Relaxed structures from a DFT study of an O vacancy near the interface of HfO2/SiO2 on Si(001)

They can include metastable forms and reference structures, such as a clean host or a free molecule. Learned potentials proposed many of the starting structures, and made any amorphous part.

A periodic cell (H4Hf33O129Si122, charge +1, net moment 1 μB), relaxed in r2SCAN:
288
Lattice="10.8885 0 0 0 10.8885 0 1.0762 -0.3654 37.9438" pbc="T T T"
O 2.865 2.729 0.09
O 8.324 8.107 0.164
Si 4.044 3.852 0.269
Si 9.469 9.26 0.274
Si 1.613 1.722 0.388
Si 2.014 7.04 0.385
Si 4.108 9.378 0.4
Si 7.215 6.958 0.478
Si 7.523 1.793 0.583
Si 9.19 3.57 0.591
Si 0.247 8.137 1.542
Si 2.837 0.047 1.595
Si 5.677 2.778 1.643
Si 8.49 0.01 1.718
Si 3.041 5.452 1.716
Si 5.64 8.184 1.719
Si 0.117 2.754 1.823
Si 8.319 5.379 1.783
Si 4.272 1.375 2.964
Si 9.786 6.788 2.993
Si 1.536 9.531 2.985
Si 7.032 9.562 3.036
Si 1.563 4.148 3.056
Si 6.93 4.103 3.144
Si 4.352 6.801 3.117
Si 9.797 1.295 3.18
Si 5.628 0.022 4.369
Si 2.928 2.733 4.366
Si 8.353 2.705 4.421
Si 0.216 5.482 4.428
Si 2.916 8.187 4.369
Si 8.402 8.161 4.361
Si 5.65 5.464 4.524
Si 0.261 10.834 4.481
Si 1.604 1.369 5.78
Si 6.98 1.364 5.762
Si 4.249 4.08 5.789
Si 9.728 4.089 5.762
Si 1.567 6.846 5.765
Si 7.055 6.834 5.798
Si 4.28 9.541 5.751
Si 9.733 9.499 5.781
Si 8.357 0 7.096
Si 0.205 2.726 7.118
Si 5.633 2.727 7.124
Si 2.905 5.473 7.118
Si 0.202 8.159 7.149
Si 5.653 8.19 7.125
Si 2.945 0.013 7.151
Si 8.387 5.446 7.154
Si 4.307 1.378 8.51
Si 9.705 1.364 8.466
Si 1.551 4.118 8.471
Si 6.988 4.082 8.489
Si 4.28 6.812 8.482
Si 9.737 6.81 8.523
Si 1.56 9.529 8.494
Si 7.017 9.553 8.482
Si 11.043 -0.016 9.821
Si 8.334 2.707 9.846
Si 2.942 2.788 9.814
Si 5.631 5.447 9.849
Si 5.681 0.02 9.856
Si 11.088 5.442 9.869
Si 2.935 8.177 9.856
Si 8.355 8.187 9.853
Si 1.549 1.393 11.06
Si 9.671 4.093 11.185
Si 1.565 6.812 11.216
Si 6.971 6.834 11.194
Si 4.341 9.536 11.194
Si 7.006 1.357 11.277
Si 4.292 4.106 11.257
Si 9.685 9.541 11.252
Si 2.954 0.099 12.386
Si 11.05 2.669 12.427
Si 8.32 5.49 12.543
Si 5.647 2.73 12.638
Si 2.943 5.503 12.609
Si 5.664 8.174 12.631
Si 11.08 8.171 12.562
Si 8.306 -0.041 12.687
Si 1.503 4.046 13.74
Si 1.647 9.608 13.705
Si 4.252 1.324 13.933
Si 9.76 1.338 13.904
Si 9.691 6.835 13.932
Si 6.979 4.155 13.971
Si 4.236 6.902 14.052
Si 6.976 9.483 14.156
Si 0.517 0.163 15.123
Si 2.578 2.494 15.086
Si 8.684 3.012 15.112
Si 10.893 5.206 15.075
Si 3.255 8.77 15.179
Si 5.064 10.402 15.228
Si 5.819 5.741 15.335
Si 8.188 7.845 15.478
O 1.542 1.34 15.619
O 9.79 4.107 15.669
O 7.013 6.757 15.802
H 0.745 5.853 16.182
O 8.029 2.26 16.405
O 2.984 3.27 16.463
O 11.124 10.177 16.491
H 5.321 -0.072 16.64
O 2.461 8.632 16.644
O 5.109 5.312 16.748
O 8.841 8.105 16.982
Si 1.226 9.316 17.461
Si 7.785 2.674 17.936
Si 2.44 3.411 17.977
O 6.357 3.428 18.048
O 0.964 4.112 18.037
O 9.873 5.919 18.112
Si 5.232 4.582 18.174
Si 9.735 7.526 18.209
O 11.208 8.182 18.171
O 9.13 3.44 18.445
O 1.833 10.248 18.64
O 7.518 1.317 18.749
O 2.214 1.978 18.68
O 3.729 4.157 18.675
Si 10.38 4.477 18.659
Si 2.855 0.541 19.083
O 5.861 5.527 19.345
O 9.048 7.876 19.674
O 6.652 10.017 19.914
Si 7.431 0.536 20.126
O 10.608 4.55 20.258
O 9.025 0.41 20.587
O 3.017 0.564 20.702
Si 6.306 5.162 20.863
O 7.753 4.512 21.149
Hf 5.901 8.713 21.177
Si 9.174 8.045 21.274
O 6.775 1.304 21.4
O 4.011 8.227 21.407
O 5.176 4.144 21.486
O 6.294 6.65 21.553
O 3.143 5.805 21.682
O 10.214 9.086 21.826
Hf 9.634 4.492 21.905
Si 9.636 0.862 21.984
O 7.772 8.535 22.032
O 9.312 6.613 22.082
O 2.685 3.228 22.193
Si 3.773 4.423 22.195
O 1.501 7.786 22.168
Si 3 7.309 22.257
O 11.147 0.412 22.402
O 9.786 2.479 22.439
Hf 2.824 1.116 22.545
O 5.552 9.991 22.671
O 11.247 4.879 23.208
Hf 0.722 9.297 23.198
O 8.705 0.5 23.326
Hf 6.614 0.755 23.281
O 2.661 10.053 23.267
O 4.589 1.58 23.445
Hf 7.536 6.831 23.366
O 6.343 5.217 23.747
O 1.495 1.875 23.902
O 3.789 4.637 23.86
O 3.444 7.388 23.93
O 8.793 4.992 23.983
Hf 1.806 3.896 24.233
O 5.926 7.773 24.289
Hf 4.402 9.441 24.334
Hf 10.513 1.501 24.412
O 6.791 2.221 24.669
Hf 10.458 6.095 24.746
O 11.524 7.87 24.731
O 8.816 7.533 24.8
O 10.883 10.501 24.896
Hf 4.953 6.048 24.953
Hf 7.357 4.049 25.106
O 6.077 10.525 25.148
O 3.568 0.262 25.349
O 11.005 3.23 25.418
Hf 4.563 2.166 25.486
O 1.429 5.547 25.499
O 2.79 2.983 25.886
O 5.457 4.049 25.977
Hf 2.155 7.379 26.118
O 6.873 6.042 26.224
O 3.735 8.785 26.207
O 9.813 5.961 26.633
O 3.777 6.123 26.557
O 8.488 9.772 26.607
O 9.856 1.394 26.751
Hf 8.343 7.578 26.772
Hf 10.431 10.289 26.88
O 1.427 0.786 27.009
O 7.935 3.651 26.979
O 1.325 9.15 27.003
Hf 6.601 10.439 27.082
Hf 2.99 10.496 27.121
Hf 1.039 2.726 27.229
O 4.92 1.156 27.255
O 6.56 8.466 27.505
O 10.007 8.036 27.934
Hf 6.563 4.914 27.961
O 1.912 6.89 28.142
O 7.328 1.048 28.235
O 10.411 3.846 28.211
Hf 8.916 2.394 28.308
O 2.339 3.752 28.344
Hf 3.385 5.47 28.52
O 4.929 3.775 28.562
O 8.054 6.181 28.59
Hf 9.982 5.785 28.756
O 5.242 6.321 28.898
O 10.566 10.397 28.921
O 5.318 10.178 29.047
Hf 5.664 2.032 29.1
Hf 11.666 8.517 29.07
O 2.603 9.726 29.114
O 0.962 1.886 29.386
O 7.37 3.439 29.381
Hf 5.877 8.164 29.401
O 3.872 1.439 29.836
O 11.006 6.909 30.111
O 9.292 1.856 30.249
Hf 2.434 2.915 30.242
O 2.906 5.082 30.394
O 7.506 8.246 30.379
Hf 3.757 10.34 30.51
Hf 10.914 0.502 30.645
O 9.608 4.62 30.724
O 4.603 8.527 30.931
O 11.601 9.34 30.968
O 5.908 2.486 31.199
Hf 7.986 3.215 31.397
O 2.043 0.83 31.539
O 1.116 3.617 31.677
Si 10.637 4.446 31.953
O 7.106 4.917 32.031
Si 7.759 8.396 31.97
O 3.572 3.342 32.062
O 2.454 7.194 32.23
Hf 11.16 7.819 32.218
O 9.183 7.779 32.294
O 7.524 9.952 32.317
O 9.922 0.191 32.356
Si 4.913 2.563 32.497
Hf 2.576 5.156 32.483
O 7.795 1.703 32.643
O 11.303 5.756 32.609
O 3.24 9.805 32.638
O 6.527 7.572 32.742
O 4.342 1.058 32.811
O 4.762 5.919 32.932
Si 8.431 0.262 32.965
Si 2.809 0.449 32.954
O 9.779 3.555 33.041
Hf 4.094 7.925 32.99
Si 6.421 5.912 33.075
O 5.493 3.285 33.833
O 11.222 8.719 33.96
O 1.977 0.767 34.258
O 2.475 5.195 34.431
O 7.228 5.808 34.48
O 8.257 0.051 34.572
Si 10.003 3.41 34.718
O 3.441 7.601 34.821
O 11.533 2.852 35.026
O 8.801 2.493 35.243
O 9.672 4.896 35.243
O 9.285 7.448 35.24
O 3.511 2.527 35.273
Si 1.985 1.933 35.41
Si 5.135 2.79 35.373
Si 10.771 8.132 35.395
O 6.208 1.557 35.53
Si 8.517 6.037 35.467
Si 2.463 6.439 35.467
Si 7.819 1.234 35.585
O 11.845 6.969 35.727
O 5.447 3.811 36.6
O 10.826 9.219 36.617
O 1.893 1.24 36.865
O 2.884 5.868 36.919
O 7.888 5.964 36.956
O 8.171 0.776 37.074
H 5.826 9.578 37.124
H 10.728 3.609 37.189
O 4.094 7.881 37.867

A periodic cell (H4Hf33O129Si122, charge +1, net moment 1 μB), relaxed in r2SCAN:
288
Lattice="10.8885 0 0 0 10.8885 0 1.0762 -0.3654 37.9438" pbc="T T T"
O 2.878 2.739 0.104
O 8.337 8.122 0.16
Si 9.478 9.28 0.245
Si 4.057 3.863 0.263
Si 1.623 1.733 0.382
Si 2.024 7.059 0.371
Si 4.124 9.396 0.402
Si 7.222 6.977 0.46
Si 7.531 1.805 0.573
Si 9.2 3.581 0.589
Si 0.255 8.155 1.526
Si 2.846 0.059 1.595
Si 5.688 2.788 1.64
Si 8.501 0.021 1.707
Si 3.048 5.465 1.703
Si 5.654 8.194 1.717
Si 0.126 2.762 1.821
Si 8.324 5.392 1.77
Si 4.284 1.384 2.962
Si 1.576 4.157 3.049
Si 9.796 6.8 2.978
Si 1.544 9.538 2.98
Si 7.047 9.572 3.031
Si 6.942 4.113 3.139
Si 4.361 6.807 3.11
Si 9.806 1.3 3.175
Si 5.639 0.027 4.366
Si 2.939 2.74 4.363
Si 8.363 2.71 4.417
Si 0.224 5.489 4.418
Si 2.924 8.191 4.365
Si 8.414 8.166 4.355
Si 5.658 5.469 4.52
Si 0.27 10.838 4.479
Si 4.292 9.543 5.747
Si 1.616 1.373 5.776
Si 6.992 1.367 5.76
Si 4.261 4.082 5.788
Si 9.741 4.093 5.757
Si 1.577 6.847 5.761
Si 7.066 6.837 5.793
Si 9.744 9.5 5.78
Si 2.956 0.014 7.148
Si 8.366 -0.001 7.096
Si 0.216 2.727 7.116
Si 5.644 2.726 7.124
Si 2.913 5.472 7.117
Si 0.212 8.158 7.148
Si 5.664 8.19 7.123
Si 8.398 5.446 7.15
Si 4.319 1.374 8.512
Si 9.718 1.36 8.463
Si 1.563 4.113 8.474
Si 7.002 4.08 8.488
Si 4.292 6.809 8.48
Si 9.748 6.806 8.524
Si 1.572 9.526 8.492
Si 7.027 9.55 8.486
Si 11.055 -0.022 9.82
Si 8.346 2.7 9.845
Si 2.954 2.781 9.818
Si 5.642 5.443 9.848
Si 5.689 0.013 9.863
Si 11.099 5.436 9.872
Si 2.946 8.171 9.855
Si 8.365 8.18 9.856
Si 1.562 1.381 11.063
Si 9.685 4.079 11.187
Si 1.58 6.806 11.219
Si 6.981 6.824 11.199
Si 4.348 9.523 11.202
Si 7.019 1.349 11.279
Si 4.306 4.1 11.26
Si 9.699 9.533 11.253
Si 2.957 0.081 12.399
Si 11.067 2.656 12.432
Si 8.329 5.471 12.543
Si 5.661 2.723 12.641
Si 2.958 5.498 12.614
Si 5.672 8.16 12.64
Si 11.09 8.16 12.567
Si 8.319 -0.051 12.688
Si 1.52 4.038 13.744
Si 1.653 9.588 13.732
Si 4.268 1.311 13.931
Si 9.773 1.323 13.908
Si 9.702 6.812 13.926
Si 6.994 4.14 13.982
Si 4.251 6.884 14.072
Si 6.99 9.47 14.158
Si 0.528 0.158 15.142
Si 2.596 2.48 15.081
Si 8.702 2.995 15.119
Si 10.907 5.19 15.077
Si 3.28 8.762 15.195
Si 5.082 10.394 15.233
Si 5.835 5.717 15.357
Si 8.2 7.822 15.465
O 1.554 1.338 15.625
O 9.811 4.088 15.674
O 7.022 6.744 15.82
H 0.769 5.833 16.183
O 8.06 2.228 16.406
O 3.008 3.219 16.483
H 5.33 -0.078 16.648
O 11.167 10.218 16.56
O 2.502 8.655 16.689
O 5.136 5.271 16.773
O 8.889 8.089 16.949
Si 1.236 9.287 17.475
Si 7.803 2.616 17.944
O 6.352 3.337 18.037
Si 2.462 3.402 17.98
O 0.968 4.025 18.055
O 9.917 5.891 18.071
Si 5.265 4.521 18.191
Si 9.741 7.493 18.196
O 11.219 8.171 18.191
O 9.133 3.419 18.449
O 7.568 1.245 18.735
O 2.293 1.919 18.69
O 3.744 4.114 18.69
Si 10.38 4.454 18.673
O 1.888 10.19 18.716
O 5.903 5.437 19.365
Si 2.357 0.582 19.485
O 9.017 7.83 19.629
O 6.673 9.979 19.924
Si 7.47 0.501 20.146
O 10.632 4.564 20.252
O 9.06 0.376 20.599
O 2.93 0.537 20.915
Si 6.335 5.07 20.899
O 7.782 4.429 21.186
Si 9.172 7.992 21.235
Hf 5.968 8.649 21.199
O 6.781 1.317 21.358
O 5.18 4.064 21.493
O 6.327 6.574 21.547
O 10.243 9.019 21.73
O 3.183 5.71 21.786
O 4.103 8.183 21.817
Hf 9.691 4.455 21.937
Si 9.726 0.847 21.983
O 9.29 6.564 22.017
O 7.793 8.494 22.023
O 1.499 7.707 22.194
O 11.246 0.329 22.262
O 9.885 2.464 22.334
O 2.653 3.156 22.288
Si 3.8 4.293 22.272
Si 2.965 7.184 22.4
O 5.626 10.025 22.586
Hf 2.701 1.047 22.946
O 11.268 4.933 23.226
Hf 0.657 9.265 23.192
O 8.699 0.559 23.281
Hf 6.567 0.808 23.261
O 2.606 9.899 23.29
O 4.622 1.681 23.378
Hf 7.59 6.71 23.357
O 6.422 5.085 23.772
O 3.865 4.487 23.939
O 1.258 1.958 23.971
O 8.847 5.026 23.976
O 3.37 7.222 24.067
Hf 4.467 9.207 24.114
O 5.896 7.668 24.177
Hf 1.769 3.919 24.292
Hf 10.224 1.655 24.582
O 11.491 7.862 24.732
O 6.652 2.102 24.839
Hf 10.471 6.079 24.843
O 8.8 7.513 24.799
O 10.727 10.546 24.826
Hf 5.024 5.924 25.007
O 5.925 10.45 25.046
O 3.31 0.543 25.073
Hf 7.508 3.891 25.09
Hf 4.549 2.245 25.439
O 10.958 3.413 25.518
O 1.468 5.598 25.545
O 2.754 3.063 25.939
O 3.731 8.95 26.038
O 5.532 4.052 26.058
Hf 2.214 7.445 26.058
O 6.854 6.113 26.225
O 8.364 9.828 26.488
O 3.846 6.192 26.585
O 9.719 1.409 26.678
O 9.827 6.031 26.735
Hf 8.296 7.635 26.765
Hf 10.355 10.269 26.798
Hf 2.904 -0.237 26.88
O 1.284 0.867 26.929
O 1.313 9.215 26.875
O 7.989 3.753 27.003
Hf 6.505 10.46 26.967
O 4.741 1.074 27.171
Hf 1.03 2.814 27.256
O 6.478 8.526 27.493
O 9.983 8.292 27.768
Hf 6.521 4.932 27.926
O 7.216 1.118 28.095
O 2.006 7.045 28.127
Hf 8.854 2.377 28.281
O 10.359 3.824 28.262
O 2.288 3.887 28.372
Hf 3.387 5.576 28.541
O 4.892 3.777 28.573
O 8.01 6.254 28.586
Hf 9.895 5.73 28.804
O 5.261 6.355 28.927
Hf 11.674 8.598 28.95
O 2.618 9.862 28.918
O 10.57 10.494 28.869
Hf 5.612 2.018 29.1
O 5.373 10.301 29.183
O 0.989 1.945 29.379
O 7.339 3.441 29.366
Hf 5.864 8.235 29.409
O 3.828 1.497 29.85
O 10.947 6.987 29.983
O 9.269 1.868 30.222
Hf 2.444 2.996 30.234
O 2.912 5.166 30.414
O 7.506 8.323 30.361
Hf 3.683 10.366 30.425
Hf 10.927 0.548 30.593
O 9.587 4.638 30.748
O 4.496 8.52 30.865
O 11.703 9.378 30.876
O 5.904 2.484 31.194
Hf 7.965 3.225 31.371
O 2.031 0.872 31.54
O 1.12 3.668 31.682
Si 10.635 4.482 31.968
O 7.09 4.926 32.02
Si 7.765 8.437 31.951
O 3.585 3.4 32.053
Hf 11.178 7.885 32.15
O 2.433 7.242 32.239
O 9.198 7.825 32.248
O 9.927 0.169 32.3
O 7.512 9.976 32.35
Si 4.909 2.598 32.494
Hf 2.578 5.205 32.479
O 7.83 1.729 32.64
O 11.289 5.825 32.562
O 3.251 9.848 32.626
O 6.527 7.595 32.696
Si 8.455 0.281 32.949
Si 2.81 0.487 32.941
O 4.33 1.116 32.852
O 4.754 5.959 32.927
Hf 4.086 7.977 32.958
O 9.802 3.591 33.066
Si 6.413 5.941 33.051
O 5.501 3.32 33.828
O 11.222 8.744 33.917
O 1.977 0.796 34.253
O 2.456 5.228 34.429
O 7.236 5.848 34.455
O 8.316 0.092 34.565
Si 10.02 3.447 34.734
O 3.447 7.638 34.802
O 11.546 2.884 35.051
O 9.285 7.485 35.218
O 8.815 2.536 35.268
O 3.524 2.551 35.288
O 9.683 4.935 35.257
Si 1.998 1.954 35.407
Si 5.15 2.808 35.36
Si 8.519 6.073 35.445
Si 2.466 6.482 35.448
Si 10.773 8.168 35.356
O 6.23 1.578 35.512
Si 7.843 1.263 35.574
O 11.851 7.02 35.719
O 5.465 3.818 36.601
O 10.817 9.251 36.592
O 1.907 1.252 36.864
O 2.888 5.905 36.903
O 7.883 6.004 36.937
O 8.176 0.793 37.068
H 5.846 9.601 37.132
H 10.751 3.626 37.194
O 4.112 7.899 37.871

A periodic cell (H4Hf33O129Si122), relaxed in r2SCAN:
288
Lattice="10.8885 0 0 0 10.8885 0 1.0762 -0.3654 37.9438" pbc="T T T"
O 2.873 2.722 0.095
O 8.334 8.099 0.167
Si 4.051 3.847 0.268
Si 9.478 9.254 0.27
Si 1.62 1.716 0.389
Si 2.023 7.035 0.38
Si 4.12 9.373 0.403
Si 7.222 6.953 0.479
Si 7.529 1.787 0.58
Si 9.198 3.564 0.592
Si 0.258 8.133 1.54
Si 2.847 0.041 1.597
Si 5.686 2.774 1.643
Si 8.5 0.005 1.716
Si 3.049 5.448 1.714
Si 5.651 8.178 1.722
Si 0.126 2.748 1.825
Si 8.328 5.373 1.784
Si 4.283 1.37 2.966
Si 9.797 6.783 2.992
Si 1.546 9.524 2.986
Si 7.044 9.557 3.038
Si 1.574 4.143 3.057
Si 6.94 4.097 3.146
Si 4.361 6.794 3.118
Si 9.806 1.288 3.181
Si 5.64 0.016 4.372
Si 2.94 2.727 4.369
Si 8.364 2.698 4.424
Si 0.228 5.477 4.43
Si 2.927 8.181 4.372
Si 8.415 8.155 4.363
Si 5.66 5.458 4.526
Si 0.272 10.828 4.483
Si 1.617 1.362 5.782
Si 6.993 1.357 5.766
Si 4.262 4.074 5.793
Si 9.741 4.083 5.765
Si 1.579 6.839 5.769
Si 7.067 6.827 5.8
Si 4.293 9.535 5.753
Si 9.746 9.492 5.785
Si 8.371 -0.006 7.101
Si 0.219 2.719 7.122
Si 5.647 2.72 7.128
Si 2.918 5.467 7.123
Si 5.667 8.183 7.129
Si 2.959 0.007 7.154
Si 8.401 5.44 7.157
Si 0.216 8.153 7.154
Si 4.321 1.371 8.515
Si 9.721 1.357 8.472
Si 1.565 4.11 8.477
Si 7.004 4.074 8.493
Si 4.295 6.805 8.487
Si 9.751 6.802 8.528
Si 1.576 9.522 8.498
Si 7.032 9.546 8.488
Si 11.062 -0.022 9.827
Si 2.957 2.781 9.821
Si 5.695 0.013 9.861
Si 8.35 2.7 9.854
Si 5.648 5.439 9.854
Si 11.104 5.435 9.875
Si 2.952 8.171 9.862
Si 8.371 8.18 9.858
Si 1.569 1.384 11.069
Si 9.69 4.083 11.193
Si 1.582 6.806 11.222
Si 6.986 6.827 11.199
Si 4.356 9.53 11.203
Si 7.02 1.349 11.283
Si 4.308 4.1 11.265
Si 9.705 9.534 11.257
Si 2.973 0.092 12.401
Si 11.072 2.661 12.438
Si 8.339 5.485 12.547
Si 5.658 2.719 12.647
Si 2.962 5.502 12.617
Si 5.68 8.166 12.636
Si 11.103 8.168 12.572
Si 8.323 -0.051 12.689
Si 1.534 4.034 13.748
Si 1.668 9.602 13.722
Si 9.779 1.322 13.907
Si 9.715 6.825 13.935
Si 4.272 1.311 13.953
Si 6.993 4.15 13.969
Si 4.247 6.909 14.063
Si 6.993 9.472 14.156
Si 0.527 0.146 15.146
Si 2.601 2.486 15.114
Si 8.703 3.005 15.102
Si 10.922 5.197 15.076
Si 3.272 8.777 15.217
Si 5.829 5.736 15.335
Si 5.098 10.398 15.253
Si 8.21 7.835 15.481
O 1.538 1.344 15.599
O 9.81 4.099 15.65
O 7.03 6.747 15.789
H 0.771 5.84 16.185
O 8.046 2.258 16.39
O 2.993 3.261 16.48
O 11.141 10.164 16.502
H 5.374 -0.066 16.653
O 5.113 5.31 16.74
O 2.469 8.633 16.658
O 8.859 8.089 16.979
Si 1.26 9.348 17.523
Si 7.8 2.676 17.922
Si 2.457 3.334 18.019
O 6.386 3.45 18.025
O 0.983 4.081 18.045
O 9.9 5.905 18.093
Si 5.229 4.571 18.167
Si 9.766 7.513 18.205
O 11.228 8.174 18.17
O 9.146 3.435 18.436
Si 10.407 4.462 18.649
O 7.523 1.314 18.718
O 2.254 1.928 18.72
O 3.741 4.149 18.678
O 1.834 10.268 18.685
Si 3.119 0.47 18.992
O 5.857 5.529 19.334
O 9.062 7.85 19.667
O 6.716 9.995 19.91
Si 7.437 0.54 20.098
O 10.602 4.562 20.255
O 9.032 0.443 20.562
O 3.007 0.573 20.714
Si 6.287 5.172 20.854
Hf 5.876 8.73 21.15
O 7.738 4.534 21.157
Si 9.162 8.05 21.263
O 6.772 1.318 21.365
O 5.162 4.153 21.486
O 6.261 6.66 21.543
O 3.995 8.245 21.492
O 3.13 5.816 21.701
O 10.187 9.104 21.823
Hf 9.625 4.505 21.892
Si 9.631 0.878 21.964
O 7.749 8.525 22.01
O 9.307 6.626 22.091
O 2.66 3.247 22.202
Si 3.76 4.427 22.195
O 1.465 7.775 22.191
Si 2.967 7.311 22.288
O 11.137 0.426 22.401
O 9.78 2.496 22.429
Hf 2.789 1.117 22.487
O 5.564 10.001 22.662
Hf 6.588 0.786 23.24
O 11.232 4.894 23.204
Hf 0.7 9.316 23.189
O 8.688 0.521 23.301
Hf 7.514 6.835 23.344
O 2.637 10.05 23.278
O 4.587 1.593 23.43
O 6.327 5.221 23.748
O 1.458 1.899 23.901
O 3.783 4.635 23.866
O 8.777 4.998 23.979
O 3.394 7.381 23.973
Hf 1.79 3.899 24.22
O 5.894 7.774 24.273
Hf 4.385 9.45 24.302
Hf 10.488 1.526 24.389
O 6.786 2.23 24.666
Hf 10.441 6.107 24.732
O 11.491 7.89 24.736
O 8.782 7.539 24.794
O 10.853 10.521 24.887
Hf 4.936 6.053 24.953
Hf 7.344 4.056 25.1
O 6.056 10.539 25.14
O 3.548 0.281 25.332
O 10.974 3.254 25.416
Hf 4.543 2.166 25.456
O 1.409 5.563 25.496
O 2.77 2.991 25.883
O 5.447 4.051 25.988
Hf 2.143 7.397 26.09
O 6.847 6.058 26.228
O 3.726 8.808 26.199
O 9.784 5.968 26.623
O 3.763 6.132 26.56
O 8.481 9.777 26.608
O 9.847 1.412 26.763
Hf 8.324 7.582 26.761
Hf 10.425 10.312 26.865
O 1.409 0.798 27.01
O 7.923 3.667 26.98
O 1.306 9.161 26.995
Hf 6.591 10.448 27.058
Hf 2.984 10.517 27.1
Hf 1.019 2.74 27.207
O 4.888 1.148 27.253
O 6.541 8.48 27.501
O 9.987 8.017 27.949
Hf 6.534 4.915 27.951
O 1.897 6.903 28.133
O 7.31 1.064 28.211
O 10.395 3.861 28.214
Hf 8.899 2.411 28.302
O 2.311 3.768 28.342
Hf 3.36 5.485 28.51
O 4.904 3.775 28.568
O 8.029 6.181 28.59
Hf 9.961 5.805 28.74
O 5.221 6.329 28.898
O 10.553 10.395 28.917
Hf 5.642 2.027 29.086
Hf 11.656 8.52 29.056
O 2.598 9.729 29.1
O 5.322 10.196 29.078
O 0.946 1.893 29.392
O 7.345 3.44 29.38
Hf 5.868 8.171 29.395
O 3.853 1.443 29.838
O 10.996 6.913 30.115
O 9.272 1.856 30.246
Hf 2.423 2.923 30.229
O 2.894 5.091 30.394
O 7.495 8.246 30.382
Hf 3.745 10.338 30.5
Hf 10.902 0.505 30.633
O 9.588 4.618 30.734
O 4.588 8.519 30.928
O 11.601 9.343 30.962
O 5.896 2.479 31.198
Hf 7.97 3.213 31.384
O 2.03 0.829 31.544
O 1.108 3.622 31.675
Si 10.625 4.446 31.953
O 7.098 4.916 32.036
Si 7.749 8.401 31.969
O 3.563 3.346 32.06
O 2.442 7.195 32.23
Hf 11.151 7.819 32.2
O 9.173 7.788 32.298
O 7.51 9.957 32.32
O 9.913 0.188 32.35
Si 4.901 2.565 32.493
Hf 2.561 5.156 32.472
O 7.79 1.709 32.649
O 11.29 5.757 32.611
O 3.238 9.806 32.641
O 6.521 7.575 32.747
O 4.329 1.065 32.823
O 4.757 5.92 32.934
Si 8.424 0.266 32.96
Si 2.8 0.449 32.952
Hf 4.086 7.925 32.979
O 9.782 3.551 33.051
Si 6.414 5.915 33.075
O 5.484 3.284 33.832
O 11.222 8.709 33.955
O 1.972 0.764 34.263
O 2.47 5.193 34.427
O 7.225 5.81 34.483
O 8.257 0.053 34.57
Si 10.004 3.409 34.72
O 3.437 7.603 34.819
O 11.532 2.85 35.038
O 9.284 7.446 35.245
O 3.509 2.525 35.283
O 8.802 2.493 35.254
O 9.67 4.894 35.251
Si 1.984 1.929 35.413
Si 5.133 2.789 35.37
Si 10.773 8.127 35.388
O 6.208 1.557 35.531
Si 8.515 6.035 35.466
Si 2.463 6.438 35.459
Si 7.819 1.233 35.584
O 11.845 6.965 35.733
O 5.449 3.808 36.6
O 10.827 9.215 36.613
O 1.896 1.234 36.869
O 2.89 5.868 36.914
O 7.888 5.963 36.959
O 8.169 0.771 37.074
H 5.838 9.573 37.128
H 10.739 3.608 37.193
O 4.107 7.876 37.868
